Relaxed structures: I4/mcm Mo5Ge3(100) on Pnma Sr2Si(100)

1 cell of Mo5Ge3(100) on 1 of Sr2Si(100), with [001] along [010]; the film is strained by +3.4% and −2.8% in the plane and +0.2% along its normal. The learned potential PET-MAD placed the film on the substrate, for up to three pairs of terminations. DFT then relaxed up to 6 Å on each side of the interface, with the rest of the substrate held and the rest of the film rigid, and the same atoms of each slab alone.

The interface (18 Ge, 30 Mo, 12 Si and 24 Sr atoms), relaxed in r2SCAN+rVV10:
84
Lattice="5.1204 0 0 0 9.5599 0 0 0 51.84" pbc="T T F"
Sr 1.281 7.679 6.78
Sr 1.278 3.753 7.273
Si 3.845 5.834 8.043
Si 1.282 0.947 8.466
Sr 3.843 8.96 9.123
Sr 3.846 3.102 10.104
Sr 1.287 6.441 10.448
Sr 1.279 0.728 11.618
Si 3.84 8.579 12.326
Si 1.28 3.799 12.383
Sr 3.84 5.524 13.148
Sr 3.84 1.676 14.222
Sr 1.28 7.883 14.532
Sr 1.28 4.036 15.607
Si 1.28 0.981 16.428
Si 3.84 5.761 16.371
Sr 3.84 8.816 17.193
Sr 3.84 3.103 18.268
Sr 1.28 6.456 18.577
Sr 1.28 0.744 19.652
Si 3.84 8.579 20.417
Si 1.28 3.799 20.473
Sr 3.84 5.524 21.238
Sr 3.84 1.676 22.313
Sr 1.28 7.883 22.623
Sr 1.28 4.036 23.697
Si 1.28 0.981 24.519
Si 3.84 5.761 24.462
Sr 3.841 8.842 25.105
Sr 3.841 2.691 26.221
Sr 1.281 6.679 26.441
Si 3.841 8.56 28.115
Sr 3.841 5.507 28.237
Sr 1.28 0.496 28.386
Si 1.281 3.831 28.423
Sr 3.84 2.495 30.15
Mo 3.846 7.839 30.532
Mo 1.284 5.726 30.581
Ge 1.283 8.404 31.233
Ge 3.844 5.299 31.32
Mo 1.264 4.256 32.375
Mo 3.822 9.358 32.368
Ge 0.005 2.002 32.945
Ge 2.533 2.013 32.939
Mo 0.008 6.836 33.066
Mo 2.548 6.827 33.065
Mo 3.833 4.242 33.808
Mo 1.273 9.348 33.805
Ge 1.274 5.197 34.709
Ge 3.833 8.431 34.719
Mo 3.829 1.345 35.291
Mo 1.274 2.718 35.308
Mo 3.833 6.091 35.711
Mo 1.274 7.525 35.729
Ge 1.269 0.395 36.335
Ge 3.837 3.662 36.335
Mo 1.274 4.611 37.196
Mo 3.832 9.009 37.197
Mo 2.554 2.03 37.972
Mo 5.113 2.028 37.973
Ge 2.552 6.81 37.975
Ge 5.113 6.811 37.972
Mo 3.833 4.608 38.749
Mo 1.274 9.012 38.75
Ge 3.835 0.394 39.611
Ge 1.27 3.663 39.61
Mo 1.272 6.095 40.212
Mo 3.837 7.523 40.212
Mo 1.274 1.367 40.69
Mo 3.832 2.692 40.687
Ge 3.834 5.187 41.209
Ge 1.278 8.432 41.208
Mo 1.274 4.231 42.139
Mo 3.835 9.393 42.141
Mo 2.556 6.812 42.895
Mo 5.114 6.811 42.895
Ge 2.554 2.029 43.056
Ge 5.116 2.034 43.056
Mo 3.832 4.244 43.537
Mo 1.271 9.373 43.538
Ge 1.28 4.989 44.651
Ge 3.839 8.63 44.652
Mo 3.837 6.112 45.143
Mo 1.276 7.51 45.142

The strained slab of I4/mcm Mo5Ge3(100) alone (18 Ge and 30 Mo atoms), relaxed in r2SCAN+rVV10:
48
Lattice="5.1204 0 0 0 9.5599 0 0 0 28" pbc="T T F"
Mo 1.269 6.013 6.835
Mo 3.829 7.572 6.835
Ge 3.829 5.007 7.265
Ge 1.269 8.578 7.265
Mo 1.268 4.229 8.451
Mo 3.828 9.355 8.452
Ge 2.549 2.013 8.851
Ge 5.109 2.012 8.853
Mo 2.548 6.793 9.068
Mo 5.108 6.792 9.068
Mo 3.828 4.22 9.836
Mo 1.268 9.364 9.836
Ge 1.268 5.182 10.758
Ge 3.828 8.402 10.759
Mo 3.826 1.346 11.287
Mo 1.269 2.678 11.289
Mo 3.827 6.065 11.748
Mo 1.268 7.519 11.748
Ge 1.264 0.378 12.363
Ge 3.832 3.646 12.362
Mo 1.269 4.594 13.224
Mo 3.827 8.992 13.225
Mo 2.549 2.013 14
Mo 5.108 2.011 14.001
Ge 2.547 6.793 14.003
Ge 5.108 6.794 14
Mo 3.828 4.591 14.777
Mo 1.269 8.995 14.778
Ge 3.83 0.377 15.639
Ge 1.265 3.646 15.638
Mo 1.267 6.078 16.239
Mo 3.831 7.506 16.239
Mo 1.269 1.349 16.718
Mo 3.826 2.675 16.714
Ge 3.829 5.17 17.237
Ge 1.273 8.415 17.236
Mo 1.269 4.215 18.167
Mo 3.83 9.376 18.168
Mo 2.551 6.795 18.923
Mo 5.109 6.794 18.923
Ge 2.549 2.011 19.084
Ge 5.111 2.017 19.084
Mo 3.826 4.227 19.565
Mo 1.266 9.356 19.565
Ge 1.275 4.972 20.678
Ge 3.834 8.613 20.68
Mo 3.832 6.095 21.171
Mo 1.271 7.493 21.17
